Relaxed structures from a DFT study of these cases:
- isopropoxodimethylaluminium adsorbed on a full inhibitor layer of acetic acid (bound by AcOH → C2H3O2* + ½ H2; 7.4 per nm²) on bare W(110)
- the reaction [C2H3O2]* + AlMe2(OiPr) → Me* + [C2H3O2]AlMe(OiPr)* (AlMe2(OiPr) = isopropoxodimethylaluminium) at a full inhibitor layer of acetic acid (bound by AcOH → C2H3O2* + ½ H2; 7.4 per nm²) on bare W(110)
- the reaction AlMe2(OiPr) → AlMe(OiPr)* + Me* (AlMe2(OiPr) = isopropoxodimethylaluminium) at a full inhibitor layer of acetic acid (bound by AcOH → C2H3O2* + ½ H2; 7.4 per nm²) on bare W(110)
- the reaction AlMe2(OiPr) → AlC4H10O* + CH3* (AlMe2(OiPr) = isopropoxodimethylaluminium) at a full inhibitor layer of acetic acid (bound by AcOH → C2H3O2* + ½ H2; 7.4 per nm²) on bare W(110)
- isopropoxodimethylaluminium adsorbed on a full inhibitor layer of acetic acid (bound by AcOH → C2H3O2* + ½ H2; 7.4 per nm²), less one molecule per cell, on bare W(110)
- the reaction AlMe2(OiPr) → AlMe(OiPr)* + Me* (AlMe2(OiPr) = isopropoxodimethylaluminium) at a full inhibitor layer of acetic acid (bound by AcOH → C2H3O2* + ½ H2; 7.4 per nm²), less one molecule per cell, on bare W(110)
- the reaction [C2H3O2]* + AlMe2(OiPr) → Me* + [C2H3O2]AlMe(OiPr)* (AlMe2(OiPr) = isopropoxodimethylaluminium) at a full inhibitor layer of acetic acid (bound by AcOH → C2H3O2* + ½ H2; 7.4 per nm²), less one molecule per cell, on bare W(110)

They can include metastable forms and reference structures, such as a clean host or a free molecule. Learned potentials proposed many of the starting structures, and made any amorphous part.

A slab (AlC27H46O23W84), relaxed in r2SCAN+rVV10 with the first 42 atoms held:
181
Lattice="12.9382 0 0 -5.9863 11.47 0 0 0 27.5" pbc="T T F"
W 3.862 0.273 6
W 11.586 0.819 6
W 6.373 1.365 6
W 1.159 1.912 6
W 8.883 2.458 6
W 3.669 3.004 6
W -1.545 3.55 6
W 6.179 4.096 6
W 0.965 4.643 6
W 8.69 5.189 6
W 3.476 5.735 6
W -1.738 6.281 6
W 5.986 6.827 6
W 0.772 7.374 6
W 8.497 7.92 6
W 3.283 8.466 6
W -1.931 9.012 6
W 5.793 9.558 6
W 0.579 10.104 6
W -4.635 10.651 6
W 3.09 11.197 6
W 0 0 8.235
W 7.724 0.546 8.235
W 2.51 1.092 8.235
W 10.235 1.639 8.235
W 5.021 2.185 8.235
W -0.193 2.731 8.235
W 7.531 3.277 8.235
W 2.317 3.823 8.235
W 10.042 4.37 8.235
W 4.828 4.916 8.235
W -0.386 5.462 8.235
W 7.338 6.008 8.235
W 2.124 6.554 8.235
W -3.09 7.101 8.235
W 4.635 7.647 8.235
W -0.579 8.193 8.235
W 7.145 8.739 8.235
W 1.931 9.285 8.235
W -3.283 9.832 8.235
W 4.441 10.378 8.235
W -0.772 10.924 8.235
W -1.554 3.552 10.449
W -1.927 9.01 10.447
W 3.855 0.276 10.465
W 11.585 0.813 10.456
W 6.367 1.367 10.482
W 1.159 1.917 10.461
W 8.879 2.457 10.457
W 3.672 3.012 10.474
W 6.168 4.094 10.483
W 0.977 4.64 10.464
W 8.68 5.193 10.456
W 3.485 5.729 10.478
W -1.727 6.284 10.453
W 5.979 6.825 10.475
W 0.779 7.367 10.477
W 8.499 7.919 10.452
W 3.283 8.462 10.464
W 5.795 9.563 10.472
W 0.577 10.107 10.456
W -4.629 10.652 10.458
W 3.088 11.197 10.452
W -0.221 2.734 12.626
W 10.041 4.371 12.637
W -3.092 7.118 12.647
W 1.968 9.269 12.647
W -0.758 10.891 12.647
W 12.919 0.024 12.664
W 7.722 0.523 12.681
W 2.53 1.072 12.671
W 10.189 1.659 12.662
W 5.023 2.184 12.706
W 7.515 3.274 12.664
W 2.303 3.826 12.7
W -0.393 5.469 12.657
W 7.362 5.986 12.665
W 2.144 6.544 12.69
W 4.667 7.65 12.676
W -0.578 8.181 12.679
W 7.153 8.764 12.65
W -3.292 9.822 12.673
W 4.439 10.407 12.673
W 4.814 4.926 12.772
O 12.695 0.008 14.734
O 2.528 0.795 14.743
O 10.147 1.946 14.735
O -0.143 2.826 14.696
O 7.364 3.111 14.716
O 1.958 3.525 14.72
O 9.989 4.165 14.702
O -0.415 5.676 14.721
O 7.641 6.086 14.722
O -3.26 6.976 14.69
O 6.967 8.694 14.709
O 2.048 9.071 14.707
O -3.272 10.045 14.73
O 4.637 10.662 14.741
O -0.563 10.887 14.702
O 7.488 0.247 14.762
O 5.308 2.261 14.785
O 2.235 6.865 14.759
O 4.912 7.846 14.75
O -0.616 7.895 14.757
O 4.969 5.034 14.861
C 0.91 3.146 15.318
C 10.021 3.061 15.321
C 8.661 6.544 15.313
C -0.574 6.771 15.34
C 2.254 7.994 15.339
C 5.938 8.303 15.341
C -3.337 11.152 15.339
C 0.505 11.168 15.322
C 5.628 11.189 15.33
C 6.378 2.637 15.356
H 2.648 5.19 16.002
C 4.761 5.071 16.104
H 3.323 3.715 16.677
C 3.412 4.801 16.659
C 11.508 0.062 16.78
C 6.541 2.476 16.827
C 0.89 3.056 16.811
C 9.9 3.113 16.81
C 8.688 6.615 16.796
C -0.698 6.691 16.827
C 2.527 8.087 16.803
C 5.934 8.417 16.823
H 0.289 9.726 16.824
C 0.543 10.784 16.766
C -3.276 11.15 16.832
H 11.602 1.142 16.862
O 5.708 5.257 16.946
H 7.263 1.681 17.004
H 2.892 9.086 17.028
H -0.051 2.631 17.143
H 9.131 3.833 17.08
H -1.418 5.914 17.077
H 3.248 7.346 17.139
H 8.921 7.638 17.098
H 5.081 9.009 17.143
H 3.293 0.532 17.184
H 9.655 2.139 17.223
H 1.711 2.433 17.162
H 6.957 3.385 17.249
H 10.843 3.462 17.239
H 9.484 5.98 17.181
H 7.744 6.293 17.213
H 6.858 8.869 17.173
H -2.845 10.218 17.191
H 1.522 10.959 17.204
H 4.562 11.222 17.186
H -4.29 11.25 17.23
H 5.6 2.239 17.314
H 1.015 4.044 17.255
H 0.259 6.385 17.257
H 5.798 7.444 17.286
H -1.01 7.641 17.253
H -0.218 11.332 17.322
H 1.61 7.935 17.375
H 6.333 11.084 17.351
H 3.314 5.189 17.67
H 3.978 3.019 18.828
Al 5.557 5.166 18.835
O 4.526 6.568 19.066
H 8.119 4.701 19.181
C 4.724 3.484 19.48
H 7.788 6.395 19.526
H 4.193 9.171 19.508
C 7.37 5.386 19.595
H 5.468 2.716 19.72
H 2.206 7.62 19.841
H 5.801 8.662 20.054
C 4.259 7.172 20.306
C 4.735 8.62 20.284
H 4.204 3.702 20.422
H 2.444 6.041 20.607
C 2.769 7.083 20.61
H 7.311 5.146 20.664
H 4.802 6.652 21.116
H 4.564 9.115 21.242
H 2.528 7.521 21.581

A slab (AlC27H46O23W84), relaxed in r2SCAN+rVV10 with the first 42 atoms held:
181
Lattice="12.9382 0 0 -5.9863 11.47 0 0 0 27.5" pbc="T T F"
W 3.862 0.273 6
W 11.586 0.819 6
W 6.373 1.365 6
W 1.159 1.912 6
W 8.883 2.458 6
W 3.669 3.004 6
W -1.545 3.55 6
W 6.179 4.096 6
W 0.965 4.643 6
W 8.69 5.189 6
W 3.476 5.735 6
W -1.738 6.281 6
W 5.986 6.827 6
W 0.772 7.374 6
W 8.497 7.92 6
W 3.283 8.466 6
W -1.931 9.012 6
W 5.793 9.558 6
W 0.579 10.104 6
W -4.635 10.651 6
W 3.09 11.197 6
W 0 0 8.235
W 7.724 0.546 8.235
W 2.51 1.092 8.235
W 10.235 1.639 8.235
W 5.021 2.185 8.235
W -0.193 2.731 8.235
W 7.531 3.277 8.235
W 2.317 3.823 8.235
W 10.042 4.37 8.235
W 4.828 4.916 8.235
W -0.386 5.462 8.235
W 7.338 6.008 8.235
W 2.124 6.554 8.235
W -3.09 7.101 8.235
W 4.635 7.647 8.235
W -0.579 8.193 8.235
W 7.145 8.739 8.235
W 1.931 9.285 8.235
W -3.283 9.832 8.235
W 4.441 10.378 8.235
W -0.772 10.924 8.235
W 11.58 0.817 10.449
W -1.555 3.555 10.447
W 8.499 7.914 10.444
W -1.925 9.01 10.442
W -4.625 10.652 10.443
W 3.861 0.278 10.458
W 6.372 1.36 10.484
W 1.164 1.923 10.452
W 8.88 2.451 10.458
W 3.671 3.011 10.473
W 6.168 4.093 10.479
W 0.977 4.64 10.464
W 8.678 5.192 10.452
W 3.492 5.729 10.472
W -1.729 6.285 10.458
W 5.974 6.829 10.473
W 0.772 7.38 10.465
W 3.277 8.468 10.489
W 5.786 9.564 10.469
W 0.593 10.098 10.477
W 3.086 11.189 10.476
W 0.012 0.026 12.608
W -0.221 2.741 12.614
W 7.514 3.282 12.646
W 10.033 4.37 12.633
W -3.119 7.114 12.644
W 7.161 8.755 12.619
W -3.289 9.819 12.647
W -0.765 10.889 12.634
W 7.705 0.524 12.701
W 2.553 1.081 12.666
W 10.185 1.652 12.665
W 5.031 2.185 12.695
W 2.293 3.806 12.717
W 4.804 4.927 12.745
W -0.417 5.476 12.668
W 7.341 5.984 12.665
W 2.147 6.519 12.68
W 4.666 7.659 12.7
W -0.575 8.192 12.68
W 4.467 10.413 12.703
W 1.988 9.251 12.755
O 12.875 0.029 14.654
O 2.572 0.777 14.748
O -0.177 2.825 14.678
O 7.382 3.185 14.699
O 9.983 4.157 14.699
O -0.583 5.697 14.73
O -3.32 6.953 14.705
O -0.702 7.922 14.73
O 7.057 8.705 14.675
O -3.299 10.02 14.7
O -0.668 10.924 14.676
O 7.352 0.345 14.819
O 10.143 1.937 14.755
O 5.344 2.297 14.792
O 1.944 3.468 14.759
O 7.585 6.041 14.756
C 2.136 6.396 14.798
O 4.984 7.907 14.758
O 4.819 10.718 14.782
O 4.726 5.005 14.927
O 2.169 9.231 14.942
H 3.092 6.828 15.067
H 1.385 7.074 15.164
C 6.395 2.735 15.346
C 10.032 3.06 15.325
C 0.858 3.152 15.326
H 2.027 5.441 15.295
C 8.633 6.463 15.329
C -0.704 6.806 15.336
C 6.044 8.3 15.322
C -3.365 11.119 15.321
C 5.847 11.231 15.317
C 0.323 11.324 15.348
C 4.331 5.045 16.109
C 2.498 9.206 16.143
H 3.782 2.953 16.276
H 2.999 11.306 16.299
C 11.896 0.132 16.77
C 6.572 2.73 16.833
C 9.939 3.136 16.817
C 0.738 3.193 16.814
O 4.355 6.128 16.819
C 8.74 6.399 16.819
C -0.796 6.807 16.821
C 6.164 8.294 16.805
C -3.416 11.051 16.815
C 0.146 11.153 16.827
H -0.155 0.736 16.924
C 3.816 3.862 16.862
O 2.366 8.166 16.897
C 3.043 10.391 16.878
H 11.014 0.698 17.049
H 0.12 10.081 17.044
H 5.158 0.087 17.095
H 7.506 2.221 17.055
H -0.252 2.861 17.105
H 9.106 3.779 17.087
H 9.659 5.884 17.083
H 6.274 7.269 17.146
H 7.029 8.877 17.109
H 4.075 10.155 17.108
H -4.426 10.764 17.114
H 10.845 3.595 17.217
H 6.668 3.761 17.181
H 0.901 4.213 17.176
H 2.833 4.151 17.214
H -1.174 5.851 17.177
H 0.207 6.932 17.24
H 8.812 7.411 17.22
H -1.43 7.626 17.158
H -2.735 10.279 17.17
H 2.809 0.544 17.264
H 9.799 2.157 17.266
H 1.487 2.552 17.279
H 7.885 5.89 17.257
H 5.263 8.67 17.278
H 6.902 0.159 17.416
H 5.756 2.245 17.35
H 5.966 10.732 17.421
H 4.41 3.755 17.769
H 2.534 10.467 17.838
Al 3.208 6.974 17.935
O 1.934 5.917 18.474
H -0.046 4.318 19.34
H 4.314 8.878 19.346
C 4.219 7.789 19.416
H 5.237 7.394 19.49
H -0.469 6.02 19.591
H 2.394 3.571 19.697
C 1.637 5.589 19.815
C 0.169 5.206 19.939
H 3.593 4.765 20.224
C 2.544 4.468 20.305
H 3.741 7.592 20.381
H 1.805 6.466 20.459
H -0.087 4.988 20.978
H 2.339 4.217 21.348

A slab (AlC27H46O23W84), relaxed in r2SCAN+rVV10 with the first 42 atoms held:
181
Lattice="12.9382 0 0 -5.9863 11.47 0 0 0 27.5" pbc="T T F"
W 3.862 0.273 6
W 11.586 0.819 6
W 6.373 1.365 6
W 1.159 1.912 6
W 8.883 2.458 6
W 3.669 3.004 6
W -1.545 3.55 6
W 6.179 4.096 6
W 0.965 4.643 6
W 8.69 5.189 6
W 3.476 5.735 6
W -1.738 6.281 6
W 5.986 6.827 6
W 0.772 7.374 6
W 8.497 7.92 6
W 3.283 8.466 6
W -1.931 9.012 6
W 5.793 9.558 6
W 0.579 10.104 6
W -4.635 10.651 6
W 3.09 11.197 6
W 0 0 8.235
W 7.724 0.546 8.235
W 2.51 1.092 8.235
W 10.235 1.639 8.235
W 5.021 2.185 8.235
W -0.193 2.731 8.235
W 7.531 3.277 8.235
W 2.317 3.823 8.235
W 10.042 4.37 8.235
W 4.828 4.916 8.235
W -0.386 5.462 8.235
W 7.338 6.008 8.235
W 2.124 6.554 8.235
W -3.09 7.101 8.235
W 4.635 7.647 8.235
W -0.579 8.193 8.235
W 7.145 8.739 8.235
W 1.931 9.285 8.235
W -3.283 9.832 8.235
W 4.441 10.378 8.235
W -0.772 10.924 8.235
W -1.932 9.008 10.45
W 3.098 11.212 10.445
W 3.862 0.271 10.467
W 11.593 0.817 10.464
W 6.377 1.363 10.483
W 1.162 1.921 10.468
W 8.888 2.456 10.464
W 3.675 3.009 10.458
W -1.547 3.553 10.462
W 6.182 4.084 10.459
W 0.973 4.64 10.472
W 8.679 5.193 10.461
W 3.469 5.737 10.46
W -1.734 6.284 10.464
W 5.971 6.827 10.469
W 0.761 7.353 10.461
W 8.494 7.919 10.462
W 3.274 8.465 10.46
W 5.796 9.566 10.478
W 0.583 10.102 10.462
W -4.628 10.653 10.464
W 1.95 9.27 12.55
W -0.01 0.031 12.668
W 7.736 0.513 12.691
W 2.541 1.083 12.672
W 10.211 1.657 12.668
W 5.036 2.18 12.692
W -0.188 2.743 12.672
W 7.524 3.266 12.668
W 2.324 3.827 12.695
W 10.041 4.368 12.655
W 4.815 4.919 12.726
W -0.409 5.479 12.676
W 7.332 5.98 12.669
W 2.135 6.566 12.706
W -3.115 7.115 12.661
W 4.639 7.654 12.681
W -0.58 8.191 12.68
W 7.145 8.764 12.663
W -3.3 9.823 12.684
W 4.432 10.405 12.672
W -0.75 10.885 12.656
O 12.704 0.005 14.734
O 2.524 0.822 14.741
O 10.209 1.932 14.739
O 7.361 3.102 14.73
O 2.07 3.661 14.725
O 9.986 4.144 14.724
O -0.49 5.719 14.739
O 7.605 6.053 14.732
O -3.309 6.962 14.723
O -0.671 7.935 14.732
O 4.88 7.868 14.706
O -3.289 10.071 14.736
O 4.651 10.653 14.745
O -0.588 10.927 14.721
O 7.497 0.205 14.789
O 5.318 2.227 14.76
O -0.012 2.892 14.755
O 2.207 6.587 14.765
O 6.947 8.673 14.754
C 4.776 4.988 14.888
C 10.06 3.038 15.337
H 4.195 4.16 15.288
H 5.793 4.958 15.277
H 4.328 5.89 15.271
C 8.624 6.494 15.339
C -0.677 6.82 15.342
C 5.908 8.25 15.345
H 3.007 9.131 15.335
C -3.367 11.181 15.342
C 5.651 11.161 15.339
C 6.33 2.707 15.355
C 1.035 3.292 15.352
C 0.455 11.257 15.359
H 1.255 8.898 15.459
C 2.372 7.174 15.864
C 2.215 8.653 15.919
C 6.326 2.838 16.841
C 9.97 3.055 16.827
C 1.061 3.373 16.84
C 8.644 6.485 16.83
C -0.894 6.822 16.809
C 5.833 8.178 16.825
C 0.402 11.102 16.848
C -3.371 11.166 16.835
C 5.577 11.427 16.807
O 2.636 6.496 16.906
H 2.251 9.024 16.941
H 11.811 1.005 16.974
H 9.195 3.752 17.138
H 6.519 3.877 17.112
H -1.292 5.861 17.13
H 5.701 7.139 17.139
H -1.577 7.628 17.074
H 0.083 10.087 17.089
H 2.853 0.681 17.23
H 9.754 2.062 17.211
H 5.36 2.548 17.246
H 2.082 3.274 17.204
H 10.923 3.4 17.24
H 0.712 4.363 17.15
H 9.502 5.91 17.173
H 7.727 6.073 17.244
H 8.787 7.507 17.187
H 4.948 8.715 17.168
H -2.667 10.418 17.199
H -4.369 10.882 17.178
H 4.584 11.208 17.192
H 5.634 0.308 17.251
H 7.117 2.225 17.274
H 0.414 2.619 17.286
H 6.722 8.588 17.296
H 6.312 10.826 17.341
H 1.366 11.309 17.306
H 0.038 6.96 17.365
O 5.699 5.521 18.61
Al 2.748 6.566 18.713
H 3.323 9.105 18.989
O 1.084 6.319 19.11
C 4.877 4.835 19.204
O 3.591 5.063 19.21
H 4.668 8.098 19.52
C 3.577 8.164 19.49
H -0.601 4.31 19.562
H 4.657 2.775 19.767
H -1.445 6.699 19.814
H 6.332 3.4 19.876
C 5.28 3.633 20.022
H 1.021 3.891 20.143
C 0.138 4.5 20.347
C 0.511 5.977 20.348
H 3.237 8.277 20.526
C -0.702 6.86 20.601
H -0.413 7.912 20.588
H 5.1 3.85 21.077
H 1.234 6.145 21.165
H -0.289 4.194 21.305
H -1.167 6.636 21.564

A slab (AlC25H43O21W84), relaxed in r2SCAN+rVV10 with the first 42 atoms held:
174
Lattice="12.9382 0 0 -5.9863 11.47 0 0 0 30" pbc="T T F"
W 3.862 0.273 6
W 11.586 0.819 6
W 6.373 1.365 6
W 1.159 1.912 6
W 8.883 2.458 6
W 3.669 3.004 6
W -1.545 3.55 6
W 6.179 4.096 6
W 0.965 4.643 6
W 8.69 5.189 6
W 3.476 5.735 6
W -1.738 6.281 6
W 5.986 6.827 6
W 0.772 7.374 6
W 8.497 7.92 6
W 3.283 8.466 6
W -1.931 9.012 6
W 5.793 9.558 6
W 0.579 10.104 6
W -4.635 10.651 6
W 3.09 11.197 6
W 0 0 8.235
W 7.724 0.546 8.235
W 2.51 1.092 8.235
W 10.235 1.639 8.235
W 5.021 2.185 8.235
W -0.193 2.731 8.235
W 7.531 3.277 8.235
W 2.317 3.823 8.235
W 10.042 4.37 8.235
W 4.828 4.916 8.235
W -0.386 5.462 8.235
W 7.338 6.008 8.235
W 2.124 6.554 8.235
W -3.09 7.101 8.235
W 4.635 7.647 8.235
W -0.579 8.193 8.235
W 7.145 8.739 8.235
W 1.931 9.285 8.235
W -3.283 9.832 8.235
W 4.441 10.378 8.235
W -0.772 10.924 8.235
W 3.858 0.273 10.469
W 11.591 0.816 10.469
W 6.375 1.365 10.485
W 1.156 1.918 10.472
W 8.887 2.457 10.466
W 3.67 3.005 10.458
W -1.553 3.547 10.466
W 6.179 4.089 10.468
W 0.967 4.639 10.468
W 8.683 5.19 10.462
W 3.478 5.735 10.468
W -1.736 6.283 10.464
W 5.973 6.811 10.451
W 0.771 7.37 10.479
W 8.495 7.923 10.458
W 3.278 8.465 10.462
W -1.929 9.013 10.452
W 5.799 9.562 10.463
W 0.577 10.108 10.464
W -4.62 10.672 10.455
W 3.093 11.194 10.455
W 7.154 8.75 12.536
W 12.929 0 12.682
W 7.736 0.536 12.682
W 2.528 1.077 12.68
W 10.219 1.647 12.677
W 5.011 2.2 12.686
W -0.181 2.723 12.676
W 7.511 3.294 12.673
W 2.317 3.837 12.688
W 10.035 4.36 12.671
W 4.811 4.937 12.681
W -0.413 5.466 12.666
W 7.345 6.012 12.659
W 2.117 6.551 12.672
W -3.109 7.113 12.657
W 4.676 7.653 12.662
W -0.592 8.19 12.682
W 1.957 9.269 12.658
W -3.293 9.83 12.686
W 4.448 10.368 12.681
W -0.757 10.9 12.66
O 7.299 3.224 14.746
O -0.467 5.676 14.739
O -3.296 7.011 14.736
O 1.969 9.04 14.728
O -0.554 10.967 14.724
O 7.499 0.339 14.769
O 2.517 0.816 14.76
O 10.24 1.898 14.751
O 5.232 2.385 14.77
O 0.041 2.843 14.756
O 2.103 3.697 14.753
O 9.993 4.115 14.755
O 4.885 5.232 14.754
O 7.531 6.306 14.759
O 2.141 6.815 14.769
O 4.791 7.463 14.764
O -0.659 7.898 14.766
O -3.292 10.062 14.762
O 4.619 10.503 14.751
O 6.718 11.258 14.78
C 8.572 6.729 15.343
C -0.646 6.772 15.346
C 2.097 7.944 15.341
C 0.498 11.312 15.338
C 6.249 2.862 15.354
C 10.101 3.004 15.351
C 1.087 3.242 15.35
C 4.879 6.345 15.354
C 5.648 10.905 15.362
C -3.355 11.176 15.359
C 6.247 3.004 16.844
C 10.088 2.991 16.847
C 1.116 3.175 16.844
C 4.995 6.322 16.846
C -0.862 6.704 16.826
C 8.509 6.969 16.822
C 2.198 8.019 16.834
C 0.501 11.098 16.819
C 5.612 10.924 16.86
C -3.315 11.175 16.854
H -1.66 5.987 17.026
H 7.636 7.584 17.046
H 0.089 10.108 17.016
H 6.611 3.997 17.104
H 5.981 5.944 17.112
H 2.997 8.715 17.096
H 12.103 0.343 17.237
H 3.085 0.644 17.222
H 9.671 2.052 17.21
H 0.701 2.223 17.177
H 5.249 2.85 17.25
H 11.118 3.072 17.205
H 2.135 3.29 17.206
H 9.519 3.837 17.23
H -3.531 7.474 17.164
H -1.133 7.683 17.219
H 1.26 8.423 17.221
H 6.139 10.046 17.246
H -2.731 10.328 17.211
H 4.581 10.899 17.208
H -4.336 11.076 17.235
H 1.505 11.191 17.227
H 5.82 0.347 17.299
H 6.943 2.285 17.279
H 0.495 3.977 17.253
H 4.256 5.638 17.264
H 0.036 6.344 17.331
H 2.376 7.044 17.275
H 4.873 7.318 17.264
H 8.392 6.022 17.356
H 2.233 5.247 18.626
H 3.295 9.954 19.32
H -1.113 10.22 19.296
H -1.471 8.494 19.463
H 3.428 7.174 19.643
H 3.512 4.694 19.72
C 2.555 5.219 19.667
H 2.129 11.23 19.675
Al 1.019 8.913 19.916
C -0.882 9.319 19.868
C 2.458 10.23 19.968
O 1.412 7.266 20.09
H 1.812 4.653 20.234
C 2.668 6.626 20.225
H -1.248 9.493 20.886
H 2.869 10.313 20.98
C 3.092 6.62 21.686
H 4.056 6.124 21.814
H 3.18 7.641 22.065
H 2.346 6.093 22.283

A slab (AlC25H43O21W84), relaxed in r2SCAN+rVV10 with the first 42 atoms held:
174
Lattice="12.9382 0 0 -5.9863 11.47 0 0 0 30" pbc="T T F"
W 3.862 0.273 6
W 11.586 0.819 6
W 6.373 1.365 6
W 1.159 1.912 6
W 8.883 2.458 6
W 3.669 3.004 6
W -1.545 3.55 6
W 6.179 4.096 6
W 0.965 4.643 6
W 8.69 5.189 6
W 3.476 5.735 6
W -1.738 6.281 6
W 5.986 6.827 6
W 0.772 7.374 6
W 8.497 7.92 6
W 3.283 8.466 6
W -1.931 9.012 6
W 5.793 9.558 6
W 0.579 10.104 6
W -4.635 10.651 6
W 3.09 11.197 6
W 0 0 8.235
W 7.724 0.546 8.235
W 2.51 1.092 8.235
W 10.235 1.639 8.235
W 5.021 2.185 8.235
W -0.193 2.731 8.235
W 7.531 3.277 8.235
W 2.317 3.823 8.235
W 10.042 4.37 8.235
W 4.828 4.916 8.235
W -0.386 5.462 8.235
W 7.338 6.008 8.235
W 2.124 6.554 8.235
W -3.09 7.101 8.235
W 4.635 7.647 8.235
W -0.579 8.193 8.235
W 7.145 8.739 8.235
W 1.931 9.285 8.235
W -3.283 9.832 8.235
W 4.441 10.378 8.235
W -0.772 10.924 8.235
W 3.858 0.273 10.469
W 11.592 0.816 10.47
W 6.375 1.365 10.484
W 1.157 1.919 10.472
W 8.887 2.457 10.467
W 3.67 3.005 10.46
W -1.552 3.549 10.467
W 6.179 4.088 10.468
W 0.967 4.639 10.468
W 8.683 5.19 10.463
W 3.477 5.735 10.468
W -1.736 6.283 10.464
W 5.974 6.812 10.45
W 0.771 7.369 10.48
W 8.495 7.922 10.457
W 3.278 8.465 10.462
W -1.928 9.014 10.454
W 5.798 9.561 10.463
W 0.578 10.109 10.465
W -4.62 10.671 10.454
W 3.093 11.194 10.457
W 7.154 8.749 12.535
W 7.735 0.536 12.684
W 2.529 1.078 12.68
W 10.218 1.646 12.676
W 5.012 2.2 12.687
W -0.18 2.724 12.677
W 7.511 3.294 12.673
W 2.315 3.837 12.689
W 10.036 4.36 12.672
W 4.81 4.936 12.68
W -0.413 5.466 12.667
W 7.345 6.013 12.658
W 2.116 6.551 12.673
W -3.108 7.113 12.658
W 4.676 7.654 12.661
W -0.59 8.189 12.683
W 1.958 9.269 12.661
W -3.293 9.829 12.685
W 4.449 10.368 12.682
W -0.755 10.901 12.661
W 6.944 11.468 12.68
O 7.297 3.226 14.746
O -0.467 5.677 14.739
O -3.295 7.006 14.738
O 1.972 9.04 14.734
O -0.551 10.965 14.725
O 7.5 0.34 14.771
O 2.52 0.816 14.76
O 10.241 1.897 14.75
O 5.231 2.385 14.77
O 0.042 2.842 14.757
O 2.104 3.695 14.752
O 9.993 4.114 14.756
O 4.885 5.233 14.751
O 7.533 6.297 14.759
O 2.141 6.815 14.774
O 4.793 7.465 14.762
O -0.658 7.899 14.768
O -3.289 10.062 14.762
O 4.624 10.503 14.751
O 6.722 11.261 14.777
C 8.575 6.716 15.345
C -0.646 6.772 15.347
C 2.098 7.944 15.345
C 0.499 11.314 15.34
C 6.247 2.862 15.354
C 10.104 3.003 15.351
C 1.088 3.24 15.351
C 4.881 6.346 15.351
C 5.654 10.903 15.361
C -3.354 11.176 15.359
C 6.243 3.004 16.844
C 10.097 2.983 16.847
C 1.117 3.178 16.844
C 5.003 6.325 16.842
C -0.86 6.701 16.827
C 8.514 6.935 16.826
C 2.205 8.017 16.84
C 0.497 11.108 16.822
C 5.622 10.905 16.858
C -3.317 11.168 16.854
H -1.644 5.97 17.028
H 0.095 10.115 17.027
H 6.578 4.007 17.103
H 5.993 5.958 17.106
H 7.659 7.573 17.057
H 3.009 8.71 17.096
H 2.957 0.676 17.235
H 9.606 2.078 17.204
H 0.668 2.246 17.185
H 11.132 2.969 17.199
H 2.141 3.257 17.202
H 9.603 3.869 17.241
H -3.513 7.409 17.18
H -1.145 7.675 17.221
H 1.267 8.422 17.232
H 6.046 9.965 17.227
H -2.624 10.401 17.201
H -4.313 10.921 17.231
H 4.595 10.981 17.207
H 1.498 11.212 17.234
H 12.206 0.256 17.252
H 5.808 0.354 17.294
H 6.96 2.305 17.279
H 5.25 2.823 17.251
H 0.531 4.007 17.25
H 4.271 5.634 17.263
H 8.367 5.984 17.343
H 0.047 6.356 17.328
H 2.384 7.039 17.279
H 4.871 7.32 17.259
H 2.395 5.098 18.7
H 2.92 10.986 19.253
H -0.895 8.712 19.369
H 4.013 9.606 19.385
H 3.837 6.941 19.544
H -0.443 10.409 19.577
H 3.734 4.47 19.677
C 2.818 5.066 19.705
C 3.129 10.078 19.824
Al 1.601 8.868 19.909
C -0.269 9.397 19.948
C 3.091 6.473 20.207
O 1.882 7.208 20.158
H 2.096 4.571 20.359
H 3.418 10.403 20.829
H -0.645 9.359 20.975
C 3.643 6.473 21.623
H 4.57 5.899 21.683
H 3.851 7.493 21.954
H 2.914 6.031 22.305
